Relaxed structures: Fm-3m InTe(111) on R-3c InF3(01-12)

7 cells of InTe(111) on 4 of InF3(01-12), with [12-3] along [01-1-1]; the film is strained by +1.2% and −0.9% in the plane and −0.2% along its normal. The learned potential PET-MAD placed the film on the substrate, for up to three pairs of terminations. DFT then relaxed up to 6 Å on each side of the interface, with the rest of the substrate held and the rest of the film rigid, and the same atoms of each slab alone.

The interface (120 F, 68 In and 28 Te atoms), relaxed in r2SCAN+rVV10:
216
Lattice="0 11.4923 0 -10.1654 -5.7461 0 0 0 46.08" pbc="T T F"
F -8.516 -0.284 6.973
F -3.433 -0.284 6.973
F -8.516 5.462 6.973
F -3.433 5.462 6.973
F -6.616 -2.231 8.144
F -6.616 3.515 8.144
F -1.533 3.515 8.144
F -1.533 9.261 8.144
F -5.899 0.676 8.233
F -0.817 0.676 8.233
F -5.899 6.422 8.233
F -0.817 6.422 8.233
In -7.623 -0.443 8.697
In -2.54 -0.443 8.697
In -7.623 5.303 8.697
In -2.54 5.303 8.697
In -5.114 2.406 8.944
In -0.031 2.406 8.944
In -5.114 8.152 8.944
In -0.031 8.152 8.944
F -8.46 -4.334 9.352
F -9.242 -1.615 9.423
F -4.16 -1.615 9.423
F -8.46 1.412 9.352
F -3.377 1.412 9.352
F -9.242 4.131 9.423
F -4.16 4.131 9.423
F -3.377 7.158 9.352
F -6.916 -0.707 10.664
F -1.833 -0.707 10.664
F -6.916 5.039 10.664
F -1.833 5.039 10.664
F -5.972 2.148 10.788
F -0.889 2.148 10.788
F -5.972 7.894 10.788
F -0.889 7.894 10.788
F -8.513 -2.78 12.027
F -9.293 0.094 12.022
F -4.21 0.094 12.022
F -8.513 2.967 12.027
F -3.43 2.967 12.027
F -9.293 5.84 12.022
F -4.21 5.84 12.022
F -3.43 8.713 12.027
In -7.624 -0.998 12.627
In -2.541 -0.998 12.627
In -5.083 1.875 12.627
In 0 1.875 12.627
In -7.624 4.749 12.627
In -2.541 4.749 12.627
In -5.083 7.622 12.627
In 0 7.622 12.627
F -5.951 -2.078 13.227
F -6.756 0.795 13.227
F -1.673 0.795 13.227
F -5.951 3.668 13.227
F -0.868 3.668 13.227
F -6.756 6.541 13.227
F -1.673 6.541 13.227
F -0.868 9.414 13.227
F -9.36 -4.183 14.52
F -8.43 -1.31 14.52
F -3.347 -1.31 14.52
F -9.36 1.563 14.52
F -4.277 1.563 14.52
F -8.43 4.436 14.52
F -3.347 4.436 14.52
F -4.277 7.309 14.52
F -6.756 -3.416 15.812
F -5.951 -0.542 15.812
F -6.756 2.33 15.812
F -1.673 2.33 15.812
F -5.951 5.204 15.812
F -0.868 5.204 15.812
F -1.673 8.077 15.812
F -0.868 10.95 15.812
In -7.624 -1.623 16.412
In -5.083 1.25 16.412
In 0 1.25 16.412
In -7.624 4.123 16.412
In -2.541 4.123 16.412
In -5.083 6.996 16.412
In 0 6.996 16.412
In -2.541 9.87 16.412
F -9.297 -2.703 17.012
F -8.492 0.17 17.012
F -3.409 0.17 17.012
F -9.297 3.043 17.012
F -4.215 3.043 17.012
F -8.492 5.916 17.012
F -3.409 5.916 17.012
F -4.215 8.789 17.012
F -6.819 -1.935 18.304
F -5.888 0.938 18.304
F -0.806 0.938 18.304
F -6.819 3.811 18.304
F -1.736 3.811 18.304
F -5.888 6.684 18.304
F -0.806 6.684 18.304
F -1.736 9.557 18.304
F -8.492 -4.041 19.596
F -9.297 -1.168 19.596
F -4.215 -1.168 19.596
F -8.492 1.705 19.596
F -3.409 1.705 19.596
F -9.297 4.579 19.596
F -4.215 4.579 19.596
F -3.409 7.451 19.596
In -10.159 -5.129 20.228
In -7.621 -2.25 20.152
In -10.152 0.62 20.236
In -5.074 0.619 20.216
In -7.621 3.5 20.156
In -2.538 3.499 20.153
In -5.07 6.367 20.231
In -2.539 9.244 20.161
F -1.697 -0.45 20.747
F -5.969 -3.336 20.789
F -6.75 -0.473 20.777
F -5.975 2.4 20.778
F -0.888 2.408 20.794
F -6.759 5.286 20.764
F -1.675 5.282 20.76
F -0.893 8.151 20.776
F -8.452 -2.523 22.024
F -8.515 3.203 21.989
F -3.362 3.205 22.023
F -3.443 8.947 22
F -9.449 0.354 22.195
F -4.364 0.377 22.172
F -4.328 6.031 22.163
F -9.436 6.074 22.162
F -6.652 6.85 23.246
F -0.841 9.651 23.2
F -1.623 1.041 23.282
F -6.795 1.088 23.333
F -5.859 3.858 23.256
F -0.71 3.979 23.277
F -1.714 6.827 23.276
F -5.862 -1.753 23.446
In -7.543 -2.893 23.808
In -7.622 2.915 23.804
In -2.367 2.891 23.78
In -2.524 8.629 23.803
In -5.089 0.096 24.115
In -5.106 5.653 24.088
In -0.064 5.79 24.149
In -0.036 11.408 24.105
F -8.238 4.803 24.405
F -3.291 -1.021 24.48
F -9.201 -3.941 24.575
F -8.447 -1.148 24.626
F -9.269 1.914 24.581
F -4.005 1.909 24.632
F -3.237 4.637 24.574
F -4.162 7.577 24.608
F -1.49 2.477 25.649
F -6.847 -3.239 25.771
F -6.955 2.823 25.791
F -1.807 8.468 25.783
In -4.76 -2.315 26.631
In -6.196 0.901 26.666
In -6.058 5.224 26.744
In -1.349 6.183 26.726
In -0.426 10.241 26.698
In -9.029 -2.782 26.843
In -3.038 2.18 27.194
Te -8.384 6.064 28.346
Te -3.908 6.796 28.342
Te -9.813 2.17 28.396
Te -2.613 -0.453 28.491
Te -7.011 -1.094 28.646
Te -5.599 2.998 28.702
Te -1.208 3.884 28.778
In -6.381 7.783 30.276
In -2.011 8.595 30.285
In -0.621 1.227 30.353
In -7.954 3.784 30.392
In -9.302 -0.326 30.466
In -4.985 0.372 30.457
In -3.532 4.585 30.485
Te -8.806 -2.852 32.222
Te -4.449 -2.031 32.222
Te -7.354 1.253 32.222
Te -2.997 2.073 32.222
Te -5.901 5.357 32.222
Te -1.545 6.178 32.222
Te -0.093 10.282 32.222
In -6.87 -1.21 34.008
In -2.513 -0.389 34.008
In -9.774 2.073 34.008
In -5.417 2.894 34.008
In -1.061 3.715 34.008
In -8.322 6.178 34.008
In -3.965 6.999 34.008
Te -9.278 -0.404 35.67
Te -4.922 0.417 35.67
Te -0.565 1.238 35.67
Te -7.826 3.7 35.67
Te -3.469 4.521 35.67
Te -6.374 7.805 35.67
Te -2.017 8.626 35.67
In -8.836 -2.825 37.762
In -4.479 -2.004 37.762
In -7.384 1.279 37.762
In -3.027 2.1 37.762
In -5.932 5.383 37.762
In -1.575 6.204 37.762
In -0.123 10.309 37.762
Te -6.887 -1.198 39.137
Te -2.531 -0.377 39.137
Te -9.792 2.085 39.137
Te -5.435 2.906 39.137
Te -1.078 3.727 39.137
Te -8.339 6.19 39.137
Te -3.983 7.011 39.137

The strained slab of Fm-3m InTe(111) alone (28 In and 28 Te atoms), relaxed in r2SCAN+rVV10:
56
Lattice="0 11.4923 0 -10.1654 -5.7461 0 0 0 25.6" pbc="T T F"
In -8.869 -2.821 6.615
In -4.512 -2 6.614
In -7.417 1.284 6.613
In -3.061 2.104 6.614
In -5.965 5.387 6.614
In -1.609 6.209 6.614
In -0.157 10.314 6.615
Te -6.949 -1.197 8.466
Te -2.594 -0.377 8.467
Te -9.855 2.086 8.466
Te -5.498 2.906 8.467
Te -1.141 3.728 8.466
Te -8.402 6.19 8.466
Te -4.046 7.011 8.466
In -9.365 -0.391 10.29
In -5.009 0.43 10.291
In -0.652 1.251 10.29
In -7.913 3.713 10.291
In -3.556 4.534 10.29
In -6.461 7.818 10.291
In -2.104 8.638 10.29
Te -8.862 -2.872 12.12
Te -4.505 -2.051 12.12
Te -7.409 1.232 12.12
Te -3.053 2.053 12.12
Te -5.957 5.337 12.12
Te -1.601 6.157 12.12
Te -0.148 10.262 12.12
In -6.925 -1.23 13.906
In -2.569 -0.41 13.906
In -9.83 2.053 13.906
In -5.473 2.874 13.906
In -1.117 3.695 13.906
In -8.377 6.157 13.906
In -4.021 6.978 13.906
Te -9.334 -0.424 15.568
Te -4.977 0.397 15.568
Te -0.621 1.218 15.568
Te -7.882 3.68 15.568
Te -3.525 4.501 15.568
Te -6.43 7.785 15.568
Te -2.073 8.605 15.568
In -8.892 -2.846 17.66
In -4.535 -2.025 17.66
In -7.44 1.259 17.66
In -3.083 2.08 17.66
In -5.988 5.363 17.66
In -1.631 6.184 17.66
In -0.179 10.288 17.66
Te -6.943 -1.218 19.035
Te -2.586 -0.397 19.035
Te -9.847 2.065 19.035
Te -5.491 2.886 19.035
Te -1.134 3.707 19.035
Te -8.395 6.17 19.035
Te -4.039 6.99 19.035

The interface (120 F, 68 In and 28 Te atoms), relaxed in r2SCAN+rVV10:
216
Lattice="0 11.4923 0 -10.1654 -5.7461 0 0 0 48" pbc="T T F"
F -8.516 -0.284 7.274
F -3.433 -0.284 7.274
F -8.516 5.462 7.274
F -3.433 5.462 7.274
F -6.616 -2.231 8.445
F -6.616 3.515 8.445
F -1.533 3.515 8.445
F -1.533 9.261 8.445
F -5.899 0.676 8.535
F -0.817 0.676 8.535
F -5.899 6.422 8.535
F -0.817 6.422 8.535
In -7.623 -0.443 8.998
In -2.54 -0.443 8.998
In -7.623 5.303 8.998
In -2.54 5.303 8.998
In -5.114 2.406 9.246
In -0.031 2.406 9.246
In -5.114 8.152 9.246
In -0.031 8.152 9.246
F -8.46 -4.334 9.653
F -9.242 -1.615 9.724
F -4.16 -1.615 9.724
F -8.46 1.412 9.653
F -3.377 1.412 9.653
F -9.242 4.131 9.724
F -4.16 4.131 9.724
F -3.377 7.158 9.653
F -6.916 -0.707 10.965
F -1.833 -0.707 10.965
F -6.916 5.039 10.965
F -1.833 5.039 10.965
F -5.972 2.148 11.089
F -0.889 2.148 11.089
F -5.972 7.894 11.089
F -0.889 7.894 11.089
F -8.513 -2.78 12.328
F -9.293 0.094 12.324
F -4.21 0.094 12.324
F -8.513 2.967 12.328
F -3.43 2.967 12.328
F -9.293 5.84 12.324
F -4.21 5.84 12.324
F -3.43 8.713 12.328
In -7.624 -0.998 12.929
In -2.541 -0.998 12.929
In -5.083 1.875 12.929
In 0 1.875 12.929
In -7.624 4.749 12.929
In -2.541 4.749 12.929
In -5.083 7.622 12.929
In 0 7.622 12.929
F -5.951 -2.078 13.528
F -6.756 0.795 13.528
F -1.673 0.795 13.528
F -5.951 3.668 13.528
F -0.868 3.668 13.528
F -6.756 6.541 13.528
F -1.673 6.541 13.528
F -0.868 9.414 13.528
F -9.36 -4.183 14.821
F -8.43 -1.31 14.821
F -3.347 -1.31 14.821
F -9.36 1.563 14.821
F -4.277 1.563 14.821
F -8.43 4.436 14.821
F -3.347 4.436 14.821
F -4.277 7.309 14.821
F -6.756 -3.416 16.113
F -5.951 -0.542 16.113
F -6.756 2.33 16.113
F -1.673 2.33 16.113
F -5.951 5.204 16.113
F -0.868 5.204 16.113
F -1.673 8.077 16.113
F -0.868 10.95 16.113
In -7.624 -1.623 16.713
In -5.083 1.25 16.713
In 0 1.25 16.713
In -7.624 4.123 16.713
In -2.541 4.123 16.713
In -5.083 6.996 16.713
In 0 6.996 16.713
In -2.541 9.87 16.713
F -9.297 -2.703 17.313
F -8.492 0.17 17.313
F -3.409 0.17 17.313
F -9.297 3.043 17.313
F -4.215 3.043 17.313
F -8.492 5.916 17.313
F -3.409 5.916 17.313
F -4.215 8.789 17.313
F -6.819 -1.935 18.605
F -5.888 0.938 18.605
F -0.806 0.938 18.605
F -6.819 3.811 18.605
F -1.736 3.811 18.605
F -5.888 6.684 18.605
F -0.806 6.684 18.605
F -1.736 9.557 18.605
F -8.492 -4.041 19.898
F -9.297 -1.168 19.898
F -4.215 -1.168 19.898
F -8.492 1.705 19.898
F -3.409 1.705 19.898
F -9.297 4.579 19.898
F -4.215 4.579 19.898
F -3.409 7.451 19.898
In -10.158 -5.127 20.549
In -7.623 -2.249 20.465
In -10.164 0.619 20.48
In -5.077 0.618 20.535
In -7.627 3.493 20.503
In -2.545 3.494 20.471
In -5.081 6.369 20.473
In -2.54 9.243 20.503
F -6.783 -0.459 21.043
F -1.709 -0.437 21.041
F -6 -3.373 21.13
F -5.946 2.424 21.073
F -0.902 2.405 21.107
F -6.738 5.281 21.097
F -1.666 5.273 21.083
F -0.876 8.143 21.09
F -8.543 -2.59 22.297
F -3.42 3.24 22.344
F -4.239 6.066 22.348
F -9.434 0.308 22.391
F -8.35 3.19 22.43
F -3.31 8.832 22.394
F -4.448 0.303 22.492
F -9.492 6.092 22.516
F -0.935 9.797 23.529
F -6.053 -1.784 23.611
F -6.869 0.996 23.631
F -1.725 1.039 23.695
F -0.959 3.968 23.729
F -6.765 6.73 23.749
F -5.982 4.033 23.84
F -1.771 6.711 23.904
In -7.707 -2.947 24.122
In -2.658 2.813 24.196
In -5.01 5.779 24.22
In -0.021 5.702 24.282
In -2.512 8.651 24.307
In -7.64 2.816 24.353
In -5.276 -0.037 24.46
In -0.131 -0.048 24.497
F -8.514 -1.116 24.79
F -9.293 -4.004 24.949
F -3.519 -1.096 24.852
F -9.354 1.709 24.887
F -4.259 1.727 24.887
F -3.478 4.628 24.936
F -4.229 7.536 24.909
F -8.609 4.567 24.982
F -6.82 -2.932 25.946
F -6.658 2.276 26
F -1.733 2.584 25.981
F -1.414 8.74 25.967
Te -1.08 -0.23 27.497
Te -5.503 -0.53 27.552
Te -9.988 -1.312 27.727
Te -6.95 6.213 27.938
In -7.436 -2.534 27.98
Te -4.381 3.33 28.046
Te -2.778 7.197 28.014
In -1.753 2.403 28.135
Te -8.689 2.481 28.135
In -3.233 -1.682 29.298
In -6.271 1.607 29.451
In -9.073 4.98 29.479
In -4.591 5.744 29.625
In -0.416 6.646 29.601
Te -9.589 -4.242 31.373
Te -8.098 -0.036 31.397
Te -3.808 0.767 31.379
Te -6.652 4.07 31.494
Te -2.273 4.911 31.46
Te -5.23 8.128 31.453
Te -0.882 8.995 31.496
In -10.063 -1.676 33.074
In -5.706 -0.855 33.074
In -1.349 -0.034 33.074
In -8.61 2.428 33.074
In -4.254 3.249 33.074
In -7.158 6.533 33.074
In -2.802 7.354 33.074
Te -7.642 -2.497 34.86
Te -3.286 -1.676 34.86
Te -6.19 1.607 34.86
Te -1.833 2.428 34.86
Te -9.094 4.891 34.86
Te -4.738 5.712 34.86
Te -0.381 6.533 34.86
In -9.585 -4.125 36.678
In -8.133 -0.02 36.678
In -3.776 0.801 36.678
In -6.681 4.084 36.678
In -2.324 4.905 36.678
In -5.228 8.189 36.678
In -0.872 9.009 36.678
Te -10.072 -1.658 38.477
Te -5.715 -0.837 38.477
Te -1.359 -0.017 38.477
Te -8.62 2.446 38.477
Te -4.263 3.267 38.477
Te -7.167 6.55 38.477
Te -2.811 7.371 38.477
In -7.656 -2.461 40.416
In -3.3 -1.64 40.416
In -6.204 1.643 40.416
In -1.847 2.464 40.416
In -9.108 4.927 40.416
In -4.752 5.747 40.416
In -0.395 6.568 40.416

The strained slab of Fm-3m InTe(111) alone (28 In and 28 Te atoms), relaxed in r2SCAN+rVV10:
56
Lattice="0 11.4923 0 -10.1654 -5.7461 0 0 0 25.6" pbc="T T F"
Te -10.054 -1.721 6.581
Te -5.697 -0.9 6.58
Te -1.34 -0.08 6.58
Te -8.602 2.383 6.58
Te -4.244 3.204 6.581
Te -7.149 6.487 6.581
Te -2.793 7.308 6.581
In -7.646 -2.524 7.969
In -3.29 -1.703 7.968
In -6.195 1.581 7.969
In -1.837 2.4 7.971
In -9.098 4.863 7.97
In -4.741 5.684 7.97
In -0.386 6.506 7.97
Te -9.507 -4.279 10.054
Te -8.054 -0.175 10.053
Te -3.697 0.646 10.054
Te -6.602 3.929 10.054
Te -2.245 4.751 10.054
Te -5.15 8.034 10.054
Te -0.793 8.855 10.054
In -9.998 -1.792 11.706
In -5.641 -0.971 11.706
In -1.284 -0.15 11.706
In -8.545 2.312 11.706
In -4.189 3.133 11.706
In -7.093 6.417 11.706
In -2.736 7.237 11.706
Te -7.577 -2.613 13.492
Te -3.221 -1.792 13.492
Te -6.125 1.491 13.492
Te -1.768 2.312 13.492
Te -9.029 4.775 13.492
Te -4.673 5.596 13.492
Te -0.316 6.417 13.492
In -9.52 -4.241 15.31
In -8.068 -0.136 15.31
In -3.711 0.685 15.31
In -6.615 3.968 15.31
In -2.259 4.789 15.31
In -5.163 8.073 15.31
In -0.807 8.893 15.31
Te -10.007 -1.774 17.109
Te -5.65 -0.954 17.109
Te -1.294 -0.133 17.109
Te -8.555 2.33 17.109
Te -4.198 3.151 17.109
Te -7.102 6.434 17.109
Te -2.746 7.255 17.109
In -7.591 -2.577 19.048
In -3.234 -1.756 19.048
In -6.139 1.527 19.048
In -1.782 2.348 19.048
In -9.043 4.811 19.048
In -4.687 5.631 19.048
In -0.33 6.452 19.048
